Relaxed structures: In2Se3-tet on HfSSe

In the stack, the two sheets are strained by up to about 3% to share a cell.

The stack (Hf9In14S9Se30), relaxed in r2SCAN+rVV10:
62
Lattice="10.8706 0 0 -5.4353 9.4142 0 0 0 27.2054" pbc="T T F"
S 0.002 2.089 6.97
S 3.627 2.09 6.973
S 7.246 2.091 6.973
S -1.816 5.228 6.969
S 1.815 5.231 6.968
S 5.435 5.229 6.974
S -3.623 8.366 6.975
S -0.001 8.372 6.97
S 3.623 8.371 6.973
Hf 0.001 0 8.389
Hf 7.246 0.002 8.39
Hf -1.811 3.137 8.385
Hf 1.815 3.138 8.383
Hf 5.436 3.137 8.393
Hf -0.001 6.276 8.377
Hf 3.623 6.278 8.387
Hf 7.245 6.273 8.388
Hf -1.811 9.413 8.391
Se 1.816 1.048 10.026
Se 5.432 1.046 10.032
Se 9.062 1.045 10.026
Se 0.006 4.184 10
Se 3.625 4.192 10.021
Se 7.251 4.178 10.026
Se -1.815 7.313 10.014
Se 1.803 7.325 10.011
Se 5.433 7.322 10.029
Se 0.306 0.169 13.488
Se 7.296 1.517 13.49
Se 3.414 2.852 13.495
Se -0.475 4.205 13.517
Se 6.52 5.552 13.492
Se 2.646 6.888 13.505
Se -1.237 8.247 13.501
In 4.971 1.068 14.7
In 1.087 2.405 14.699
In 8.066 3.755 14.7
In 4.194 5.096 14.699
In 0.31 6.449 14.701
In -3.576 7.792 14.695
In 3.416 9.138 14.696
Se 4.969 1.068 17.219
Se 1.086 2.411 17.217
Se 8.072 3.757 17.218
Se 4.193 5.099 17.218
Se 0.31 6.448 17.219
Se -3.573 7.792 17.215
Se 3.415 9.137 17.216
In 2.64 0.621 18.883
In 9.628 1.965 18.884
In 5.746 3.31 18.883
In 1.864 4.655 18.884
In -2.019 6 18.884
In 4.969 7.345 18.884
In 1.087 8.69 18.883
Se 0.312 0.171 20.167
Se 7.3 1.516 20.169
Se 3.417 2.861 20.169
Se -0.465 4.205 20.168
Se 6.523 5.551 20.168
Se 2.641 6.896 20.168
Se -1.242 8.24 20.168
